Relaxed surfaces of AgGaSi2P4 (I-42m)

Miller indices refer to the conventional cell with roughly a = 5.5 Å, c = 10.4 Å. A slab's termination, or an adsorbate's site, needn't be the most stable one. Unless it was free, the lattice is the bulk crystal's, which may come from another functional.

A (103) slab (8 Ag, 8 Ga, 32 P and 16 Si atoms), relaxed in r2SCAN+rVV10:
64
Lattice="5.3043 0 0 0 19.3541 0 0 0 26.4768" pbc="T T F"
P 3.484 2.347 7.49
P 1.099 11.773 7.572
P 1.642 15.35 7.632
Ag 5.142 0.664 7.667
P 4.234 5.833 7.686
Si 4.773 3.889 8.499
Si 2.214 13.393 8.472
P 3.873 9.486 8.992
Ga 2.487 16.921 9.008
Ga 5.039 7.475 9.05
P 1.387 19.012 9.126
Si 2.63 1.608 9.435
Si 0.039 11.241 9.413
Ag 0.398 15.042 9.838
P 1.3 3.487 9.867
Ag 2.973 5.37 9.867
P 4.045 13.147 9.851
P 1.417 7.212 10.631
P 4.085 16.829 10.672
Si 2.699 9.129 10.899
Si 0.01 18.749 10.95
P 4.045 1.272 11.237
P 1.387 10.937 11.294
Ga 0.058 3.159 11.825
Ga 2.738 12.819 11.767
P 4.004 5.043 12.13
P 1.377 14.703 12.12
Si 0.057 6.852 12.48
Si 2.708 16.511 12.505
P 4.011 8.684 12.731
P 1.355 18.353 12.749
Ag 2.693 0.957 13.209
Ag 0.041 10.629 13.268
P 1.358 2.902 13.746
P 4.007 12.587 13.727
Si 2.709 4.735 13.997
Si 0.055 14.429 13.972
P 1.352 6.543 14.346
P 4.029 16.237 14.356
Ga 2.71 8.427 14.652
Ga 0.086 18.121 14.71
P 4.039 0.65 15.183
P 1.392 10.314 15.24
Si 2.663 12.191 15.526
Si 0.047 2.458 15.578
P 4.069 4.374 15.845
P 1.433 14.111 15.804
Ag 0.321 6.216 16.61
P 3.953 8.099 16.61
Ag 3.05 15.898 16.639
P 1.393 17.793 16.625
Si 5.282 9.978 17.042
Si 2.691 0.345 17.064
Ga 2.387 4.111 17.426
P 4.039 11.928 17.351
P 1.221 2.1 17.485
Ga 5.139 14.019 17.469
Si 2.121 7.697 17.978
Si 4.866 17.548 18.005
P 1.582 5.753 18.791
Ag 2.49 10.923 18.81
P 4.294 15.591 18.845
P 3.751 19.168 18.905
P 0.832 9.24 18.986
